Relaxed structures: Pm-3m NdB6(111) on Pm-3m YPd3(100)

3 cells of NdB6(111) on 5 of YPd3(100), with [10-1] along [011]; the film is strained by −1.0% and −4.7% in the plane and +2.2% along its normal. The learned potential PET-MAD placed the film on the substrate, for up to three pairs of terminations. DFT then relaxed up to 6 Å on each side of the interface, with the rest of the substrate held and the rest of the film rigid, and the same atoms of each slab alone.

The interface (90 B, 15 Nd, 45 Pd and 15 Y atoms), relaxed in r2SCAN+rVV10:
165
Lattice="4.083 4.083 0 -12.2489 8.1659 0 0 0 35.84" pbc="T T F"
Y 0 0.004 6.506
Y -4.083 4.087 6.506
Y 0 4.087 6.506
Y -8.166 8.169 6.506
Y -4.083 8.169 6.506
Pd -2.044 2.042 6.747
Pd 2.039 2.042 6.747
Pd -6.127 6.125 6.747
Pd -2.044 6.125 6.747
Pd -6.127 10.208 6.747
Pd -0.001 2.042 8.592
Pd -6.126 4.084 8.593
Pd -2.043 4.084 8.593
Pd 2.04 4.084 8.593
Pd -8.167 6.125 8.592
Pd -4.084 6.125 8.592
Pd -0.001 6.125 8.592
Pd -10.209 8.167 8.593
Pd -6.126 8.167 8.593
Pd -8.167 10.208 8.592
Pd -2.043 2.043 10.655
Pd 2.04 2.043 10.655
Y -4.086 4.083 10.662
Y -0.003 4.083 10.662
Y 4.08 4.083 10.662
Pd -6.126 6.126 10.655
Pd -2.043 6.126 10.655
Y -8.169 8.166 10.662
Y -4.086 8.166 10.662
Pd -6.126 10.209 10.655
Pd 0.003 2.047 12.703
Pd -6.142 4.098 12.678
Pd -2.035 4.077 12.675
Pd 2.037 4.083 12.701
Pd -8.176 6.136 12.684
Pd -4.098 6.142 12.678
Pd 0.006 6.119 12.677
Pd -10.207 8.181 12.713
Pd -6.138 8.175 12.683
Pd -8.181 10.207 12.714
Pd -2.054 6.14 14.649
Y -0.027 0.029 14.709
Pd -2.05 2.054 14.729
Y -4.071 4.073 14.651
Y -0.009 4.095 14.725
Pd -6.113 6.112 14.716
Y -8.145 8.144 14.737
Y -4.131 8.212 14.723
Pd -6.15 10.233 14.714
Pd 2.018 2.067 14.814
Pd -2.12 4.203 16.735
Pd -4.074 6.147 16.715
Pd -0.117 6.206 16.738
Pd -10.136 8.098 16.746
Pd -2.061 8.16 16.717
Pd -8.096 10.139 16.746
Pd -0.057 2.089 16.82
Pd 2.001 4.146 16.817
Pd -8.105 6.046 16.88
Pd -6.051 8.103 16.886
B -1.466 1.473 18.439
B -2.9 6.988 18.392
B -8.357 8.366 18.392
B -1.874 3.109 18.503
B 0.985 5.972 18.505
B -4.572 7.449 18.468
B -3.358 8.667 18.468
B -9.972 8.827 18.712
B -8.816 9.983 18.714
Nd -4.484 4.495 19.161
Nd -5.903 9.996 19.22
Nd 0.979 3.116 19.321
B -1.562 4.401 19.536
B -0.306 5.659 19.538
B -7.027 5.786 19.545
B -2.018 6.112 19.498
B -5.775 7.038 19.546
B -7.46 7.471 19.466
B -0.648 0.658 19.612
B -11.23 8.396 19.658
B -8.384 11.241 19.659
B -0.624 4.717 21.005
B -2.295 5.143 20.964
B -6.071 6.08 20.994
B -1.052 6.389 20.964
B -7.746 6.521 20.973
B -6.511 7.756 20.973
B 0.294 0.944 21.077
B 3.151 3.8 21.078
B -7.434 11.529 21.089
Nd -3.598 7.69 21.341
Nd -2.239 2.249 21.438
Nd -9.022 9.031 21.485
B -4.756 3.523 22.024
B -3.513 4.765 22.023
B -8.949 6.118 22.039
B -6.108 8.959 22.039
B 0.69 2.17 22.083
B 1.923 3.403 22.082
B 0.246 3.846 22.082
B -5.196 5.205 22.058
B -6.543 10.636 22.099
B 1.664 2.428 23.497
B -0.004 2.867 23.508
B -3.769 3.778 23.458
B 1.225 4.095 23.507
B -5.444 4.213 23.477
B -4.205 5.453 23.475
B -9.637 6.8 23.497
B -5.121 9.213 23.466
B -6.792 9.645 23.498
Nd -1.287 5.38 23.983
Nd -6.731 6.741 23.983
Nd -8.092 12.185 23.983
B -1.228 2.465 24.518
B -2.887 2.897 24.525
B 1.626 5.319 24.515
B -3.818 6.68 24.515
B -2.588 7.909 24.518
B -9.262 8.041 24.515
B -4.248 8.341 24.525
B -8.033 9.27 24.518
B -9.692 9.702 24.525
B -1.491 1.5 25.956
B -1.921 3.164 25.962
B 0.928 6.014 25.962
B -2.852 6.944 25.956
B -4.516 7.375 25.962
B -8.296 8.305 25.956
B -3.282 8.608 25.962
B -9.96 8.736 25.962
B -8.726 9.969 25.962
Nd 0.99 3.101 26.471
Nd -4.454 4.462 26.471
Nd -5.815 9.906 26.471
B -0.601 0.611 26.993
B -1.534 4.408 26.979
B -0.316 5.628 26.981
B -6.978 5.769 26.979
B -1.962 6.055 26.993
B -5.76 6.989 26.981
B -7.406 7.416 26.993
B -11.204 8.35 26.981
B -8.339 11.213 26.979
B -0.579 4.673 28.449
B -6.023 6.034 28.449
B -7.384 11.478 28.449
B 0.357 0.853 28.467
B 3.238 3.733 28.464
B -2.206 5.094 28.464
B -1.004 6.297 28.467
B -7.65 6.455 28.464
B -6.448 7.658 28.467
Nd -2.171 2.174 28.846
Nd -3.532 7.618 28.846
Nd -8.976 8.979 28.846
B 0.781 2.178 29.284
B 1.914 3.31 29.285
B -4.663 3.539 29.284
B 0.377 3.714 29.284
B -3.53 4.67 29.285
B -5.067 5.075 29.284
B -8.974 6.032 29.285
B -6.024 8.983 29.284
B -6.428 10.519 29.284

The strained slab of Pm-3m NdB6(111) alone (90 B and 15 Nd atoms), relaxed in r2SCAN+rVV10:
105
Lattice="4.083 4.083 0 -12.2489 8.1659 0 0 0 24" pbc="T T F"
B -1.623 1.65 6.666
B -2.033 3.197 6.678
B 0.913 6.143 6.681
B -2.984 7.094 6.666
B -4.531 7.504 6.681
B -8.428 8.455 6.666
B -3.394 8.641 6.678
B -9.975 8.864 6.681
B -8.838 10.002 6.678
Nd 0.923 3.183 7.247
Nd -4.521 4.544 7.247
Nd -5.882 9.988 7.247
B -0.686 0.712 7.567
B -1.614 4.499 7.554
B -0.388 5.723 7.557
B -7.058 5.86 7.554
B -2.047 6.156 7.567
B -5.832 7.084 7.557
B -7.491 7.517 7.567
B -11.276 8.444 7.557
B -8.419 11.304 7.554
B 0.283 0.976 9.019
B 3.13 3.824 9.018
B -0.643 4.749 9.007
B -2.314 5.185 9.018
B -6.087 6.11 9.007
B -1.078 6.42 9.019
B -7.758 6.546 9.018
B -6.522 7.781 9.019
B -7.449 11.554 9.007
Nd -2.245 2.267 9.505
Nd -3.606 7.711 9.505
Nd -9.05 9.072 9.505
B 0.672 2.192 10.057
B 1.913 3.433 10.056
B -4.772 3.553 10.057
B 0.231 3.874 10.07
B -3.531 4.794 10.056
B -5.213 5.234 10.07
B -8.975 6.155 10.056
B -6.133 8.997 10.057
B -6.574 10.678 10.07
B 1.649 2.455 11.476
B -0.024 2.893 11.492
B -3.795 3.816 11.476
B 1.211 4.127 11.491
B -5.468 4.253 11.492
B -4.233 5.488 11.491
B -9.677 6.849 11.491
B -5.156 9.26 11.476
B -6.829 9.697 11.492
Nd -1.313 5.417 11.985
Nd -6.757 6.778 11.985
Nd -12.201 8.139 11.985
B -1.253 2.502 12.52
B -2.912 2.934 12.527
B 1.6 5.356 12.518
B -3.844 6.717 12.518
B -2.614 7.946 12.52
B -9.288 8.078 12.518
B -4.273 8.378 12.527
B -8.058 9.307 12.52
B -9.717 9.739 12.527
B -1.516 1.538 13.959
B -1.947 3.201 13.964
B 0.903 6.051 13.965
B -2.877 6.981 13.959
B -4.541 7.412 13.965
B -8.321 8.342 13.959
B -3.308 8.645 13.964
B -9.985 8.773 13.965
B -8.752 10.006 13.964
Nd 0.965 3.139 14.473
Nd -4.479 4.5 14.473
Nd -5.84 9.944 14.473
B -0.626 0.648 14.995
B -1.56 4.445 14.982
B -0.341 5.665 14.984
B -7.004 5.806 14.982
B -1.987 6.092 14.995
B -5.785 7.026 14.984
B -7.431 7.453 14.995
B -11.229 8.387 14.984
B -8.365 11.25 14.982
B 0.332 0.89 16.47
B 3.212 3.771 16.467
B -0.604 4.71 16.451
B -2.232 5.132 16.467
B -6.048 6.071 16.451
B -1.029 6.334 16.47
B -7.676 6.493 16.467
B -6.473 7.695 16.47
B -7.409 11.515 16.451
Nd -2.196 2.211 16.849
Nd -3.558 7.655 16.849
Nd -9.001 9.016 16.849
B 0.755 2.216 17.286
B 1.889 3.347 17.288
B -4.689 3.577 17.286
B 0.351 3.751 17.286
B -3.555 4.708 17.288
B -5.093 5.112 17.286
B -8.999 6.069 17.288
B -6.05 9.021 17.286
B -6.454 10.556 17.286

The interface (90 B, 15 Nd, 45 Pd and 15 Y atoms), relaxed in r2SCAN+rVV10:
165
Lattice="4.083 4.083 0 -12.2489 8.1659 0 0 0 36" pbc="T T F"
Pd -0.002 2.044 6.531
Pd -6.126 4.086 6.531
Pd -2.043 4.086 6.531
Pd 2.04 4.086 6.531
Pd -8.168 6.127 6.531
Pd -4.085 6.127 6.531
Pd -0.002 6.127 6.531
Pd -10.209 8.169 6.531
Pd -6.126 8.169 6.531
Pd -8.168 10.21 6.531
Y 0.001 0.003 8.475
Pd -2.042 2.045 8.509
Pd 2.041 2.045 8.509
Y -4.082 4.086 8.475
Y 0.001 4.086 8.475
Pd -6.125 6.128 8.509
Pd -2.042 6.128 8.509
Y -8.165 8.169 8.475
Y -4.082 8.169 8.475
Pd -6.125 10.211 8.509
Pd 0 2.043 10.542
Pd -6.125 4.083 10.542
Pd -2.042 4.083 10.542
Pd 2.041 4.083 10.542
Pd -8.166 6.126 10.542
Pd -4.083 6.126 10.542
Pd 0 6.126 10.542
Pd -10.208 8.166 10.542
Pd -6.125 8.166 10.542
Pd -8.166 10.209 10.542
Y -0.009 0.02 12.532
Y -4.078 4.103 12.549
Y 0.039 4.084 12.533
Y -4.088 8.167 12.512
Pd -2.02 2.073 12.59
Pd -6.119 6.124 12.576
Pd -2.023 6.122 12.561
Y -8.16 8.142 12.552
Pd -10.187 10.202 12.567
Pd -6.139 10.199 12.563
Pd 0.066 2.091 14.621
Pd 2.097 4.116 14.64
Pd -1.973 4.167 14.636
Pd -8.22 6.023 14.62
Pd 0.033 6.136 14.586
Pd -4.092 6.16 14.646
Pd -10.223 8.149 14.586
Pd -6.128 8.101 14.627
Pd -2.096 8.15 14.559
Pd -8.158 10.24 14.622
Y -4.064 4.055 16.421
Y -8.229 8.19 16.438
Pd -1.932 2.057 16.577
Y -12.045 8.192 16.642
Pd 2.033 2.175 16.662
Y 0 4.263 16.687
Pd -6.013 10.089 16.709
Pd -2.189 6.42 16.811
Pd -6.837 5.39 16.85
Y -4.861 7.451 17.115
B 0.348 2.105 18.523
B -5.517 5.03 18.628
B -2.72 7.943 18.577
B -6.619 8.856 18.585
B -1.395 2.469 18.662
B -1.125 7.455 18.715
B -7.008 10.521 18.685
B -8.188 9.377 18.837
B -0.228 3.552 19.08
Nd -8.156 6.392 19.42
Nd 2.623 3.569 19.482
Nd -2.619 4.95 19.48
B 1.119 1.159 19.671
B -2.619 2.056 19.734
B -5.193 6.279 19.698
B -3.971 7.575 19.674
B -10.686 7.668 19.712
B -5.686 7.991 19.675
B 0.201 4.911 19.83
B -0.227 6.592 19.763
B -9.449 8.909 19.764
B -4.243 6.592 21.135
B -5.927 7.022 21.132
B -4.691 8.261 21.13
B -3.322 2.813 21.193
B 1.197 5.238 21.23
B -0.465 5.669 21.249
B -9.734 7.937 21.181
B -11.414 8.37 21.16
B -10.198 9.601 21.192
Nd -5.859 4.115 21.531
Nd -7.227 9.556 21.557
Nd -0.437 2.712 21.708
B 2.474 2.652 22.224
B 3.727 3.882 22.215
B -2.942 4.038 22.217
B -1.704 5.277 22.241
B -3.382 5.719 22.22
B -7.146 6.632 22.188
B -8.836 7.068 22.226
B -4.307 9.473 22.186
B 2.055 4.333 22.26
B -1.984 4.291 23.648
B -3.654 4.732 23.648
B -7.408 5.641 23.615
B -9.082 6.075 23.641
B -7.847 7.315 23.638
B -8.775 11.078 23.638
B 1.805 3.351 23.666
B 3.044 4.58 23.662
B -2.421 5.962 23.657
Nd 0.511 5.883 24.139
Nd -4.933 7.244 24.139
Nd -10.377 8.605 24.139
B -0.659 1.739 24.671
B 0.571 2.968 24.673
B -1.089 3.4 24.68
B -4.873 4.329 24.673
B -6.533 4.761 24.68
B -2.02 7.183 24.671
B -7.464 8.544 24.671
B -6.234 9.773 24.673
B -7.894 10.205 24.68
B 0.307 2.004 26.112
B -1.357 2.434 26.118
B -0.123 3.667 26.117
B -5.567 5.028 26.117
B -1.054 7.447 26.112
B -2.717 7.878 26.118
B -6.498 8.809 26.112
B -8.162 9.239 26.118
B -6.928 10.472 26.117
Nd 2.788 3.605 26.626
Nd -2.656 4.966 26.626
Nd -8.1 6.327 26.626
B -2.601 2.048 27.137
B 0.264 4.911 27.135
B -5.18 6.272 27.135
B -0.164 6.558 27.148
B -3.962 7.492 27.137
B -10.624 7.633 27.135
B -5.608 7.919 27.148
B -9.406 8.853 27.137
B -11.052 9.28 27.148
B -3.289 2.717 28.623
B 1.219 5.176 28.604
B -0.408 5.598 28.62
B -4.225 6.537 28.604
B -5.852 6.958 28.62
B -9.669 7.898 28.604
B -4.65 8.161 28.623
B -11.296 8.32 28.62
B -10.094 9.522 28.623
Nd -0.373 2.677 29.002
Nd -5.817 4.038 29.002
Nd -7.178 9.482 29.002
B 2.579 2.682 29.439
B 3.712 3.813 29.441
B -2.865 4.043 29.439
B 2.175 4.217 29.439
B -1.732 5.174 29.441
B -3.269 5.578 29.439
B -7.176 6.535 29.441
B -8.713 6.939 29.439
B -4.226 9.487 29.439
